Relaxed point defects in Ti5Mg2N8 (C2/m)

Each is one defect in a periodic cell, named by the atoms that it adds and removes. Nearby atoms may have rearranged, and its site needn't be the most stable one. Unless it was free, the lattice is the bulk crystal's, which may come from another functional.

One interstitial Cu atom (CuMg10N40Ti25), relaxed in r2SCAN with the lattice free:
76
Lattice="-6.9974 -2.9838 4.9813 8.6505 0.0047 4.8394 -20.8664 5.9916 0.2035" pbc="T T T"
N -12.107 2.989 1.315
N -4.388 1.398 1.358
N -9.61 1.579 1.415
N -14.827 4.525 1.42
N -1.852 -0.014 1.463
Ti 1.62 0.014 2.357
Ti -0.945 1.438 2.495
Ti -6.115 1.526 2.476
Ti -3.451 -0.004 2.584
Ti -11.342 1.442 2.59
Ti -14.016 2.99 2.57
Ti -8.668 2.967 2.594
Ti -19.066 3.009 2.682
Ti -21.766 4.525 2.655
Ti -16.574 4.469 2.683
N 0.038 -0.011 3.473
N -2.641 -1.615 3.621
N -10.408 -0.037 3.553
N -2.649 1.571 3.625
N -5.24 2.981 3.601
N -5.318 -0.029 3.734
N 5.096 -0.009 3.658
N -7.794 1.439 3.655
N -13.076 1.589 3.708
N -15.617 2.989 3.65
N -13.091 4.397 3.727
N -10.596 3.018 3.792
N -18.286 4.574 3.76
N -20.979 3.011 3.889
Ti 3.426 -0.017 4.917
Mg 0.814 1.491 4.899
Mg -9.628 -1.501 5.007
Mg -4.41 -1.499 4.955
Ti -7.049 -0.063 5.021
Cu -10.1 1.328 4.994
Mg -4.376 1.467 4.958
Ti -12.211 3.03 4.996
Mg -7.054 2.976 4.994
Ti -1.804 2.954 4.973
Mg -9.654 4.501 5.012
Mg -20.014 1.526 5.089
Mg -14.847 1.495 5.057
Ti -22.657 3.085 5.148
Mg -20.041 4.492 5.101
Mg -14.843 4.492 5.079
N 1.744 -0.005 6.108
N -0.95 -1.598 6.238
N -8.679 -0.032 6.232
N -6.202 1.458 6.243
N -6.168 -1.393 6.286
N -13.941 2.995 6.288
N -11.385 4.391 6.337
N -3.643 0.006 6.388
N -16.61 1.403 6.4
N -11.454 1.574 6.396
N -24.342 3.014 6.368
N -8.78 3.033 6.416
N -16.611 4.575 6.401
N -14.065 0.004 6.463
N -19.285 2.991 6.539
Ti -0.143 0.001 7.323
Ti -2.704 -1.457 7.397
Ti 2.545 -1.535 7.373
Ti -10.594 0.02 7.374
Ti -15.8 2.988 7.449
Ti -5.221 -0.01 7.504
Ti -18.326 1.542 7.521
Ti -13.112 1.488 7.453
Ti -7.942 1.514 7.482
Ti -20.862 2.993 7.649
N -4.439 -1.573 8.533
N 0.782 -1.402 8.502
N -9.642 1.414 8.564
N -17.395 2.997 8.559
N -7.122 0.008 8.683
N -14.863 1.521 8.706
